Relaxed structures: I4/mmm TaNi2(110) on F-43m AlP(110)

5 cells of TaNi2(110) on 4 of AlP(110), with [001] along [1-10]; the film is strained by −1.0% and −1.4% in the plane and +0.9% along its normal. The learned potential PET-MAD placed the film on the substrate, for up to three pairs of terminations. DFT then relaxed up to 6 Å on each side of the interface, with the rest of the substrate held and the rest of the film rigid, and the same atoms of each slab alone.

The strained slab of I4/mmm TaNi2(110) alone (60 Ni and 30 Ta atoms), relaxed in r2SCAN+rVV10:
90
Lattice="-7.7267 0 0 -3.8633 -10.9272 0 0 0 25.6" pbc="T T F"
Ta -9.664 -10.387 7.199
Ta -5.801 -8.202 7.199
Ta -9.664 -6.016 7.199
Ta -5.801 -3.831 7.199
Ta -1.938 -1.645 7.199
Ni -7.075 -10.386 7.33
Ni -4.527 -10.388 7.33
Ni -8.39 -8.203 7.33
Ni -3.212 -8.201 7.33
Ni -7.075 -6.015 7.33
Ni -4.527 -6.017 7.33
Ni -8.39 -3.832 7.33
Ni -3.212 -3.83 7.33
Ni -7.075 -1.644 7.33
Ni -4.527 -1.646 7.33
Ni -10.925 -10.388 9.423
Ni -8.403 -10.384 9.422
Ta -5.801 -10.386 9.449
Ta -9.664 -8.201 9.449
Ni -7.062 -8.202 9.423
Ni -4.54 -8.199 9.422
Ni -8.403 -6.013 9.422
Ta -5.801 -6.015 9.449
Ni -3.199 -6.017 9.423
Ni -7.062 -3.831 9.423
Ni -4.54 -3.828 9.422
Ta -1.938 -3.83 9.449
Ta -5.801 -1.645 9.449
Ni -3.199 -1.646 9.423
Ni -0.676 -1.643 9.422
Ta -9.665 -10.386 11.681
Ni -7.094 -10.385 11.684
Ni -4.509 -10.386 11.685
Ni -8.372 -8.201 11.685
Ta -5.801 -8.2 11.681
Ni -3.23 -8.2 11.684
Ta -9.665 -6.015 11.681
Ni -7.094 -6.014 11.684
Ni -4.509 -6.016 11.685
Ni -8.372 -3.83 11.685
Ta -5.801 -3.829 11.681
Ni -3.23 -3.829 11.684
Ni -7.094 -1.643 11.684
Ni -4.509 -1.645 11.685
Ta -1.938 -1.644 11.681
Ni -10.949 -10.376 13.912
Ni -8.379 -10.391 13.912
Ta -5.802 -10.385 13.912
Ta -9.665 -8.199 13.912
Ni -7.085 -8.191 13.912
Ni -4.516 -8.206 13.912
Ni -8.379 -6.02 13.912
Ta -5.802 -6.014 13.912
Ni -3.222 -6.005 13.912
Ni -7.085 -3.82 13.912
Ni -4.516 -3.835 13.912
Ta -1.939 -3.828 13.912
Ta -5.802 -1.643 13.912
Ni -3.222 -1.634 13.912
Ni -0.653 -1.649 13.912
Ta -9.665 -10.387 16.128
Ta -5.802 -8.202 16.128
Ta -9.665 -6.016 16.128
Ta -5.802 -3.831 16.128
Ta -1.938 -1.645 16.128
Ni -7.072 -10.385 16.15
Ni -4.53 -10.387 16.158
Ni -8.394 -8.202 16.158
Ni -3.209 -8.2 16.15
Ni -7.072 -6.014 16.15
Ni -4.53 -6.016 16.158
Ni -8.394 -3.831 16.158
Ni -3.209 -3.829 16.15
Ni -7.072 -1.643 16.15
Ni -4.53 -1.645 16.158
Ni -10.933 -10.383 18.267
Ni -8.392 -10.385 18.265
Ta -5.8 -10.385 18.345
Ta -9.664 -8.2 18.345
Ni -7.069 -8.198 18.267
Ni -4.529 -8.2 18.265
Ni -8.392 -6.014 18.265
Ta -5.8 -6.014 18.345
Ni -3.206 -6.013 18.267
Ni -7.069 -3.827 18.267
Ni -4.529 -3.829 18.265
Ta -1.937 -3.829 18.345
Ta -5.8 -1.643 18.345
Ni -3.206 -1.642 18.267
Ni -0.666 -1.643 18.265
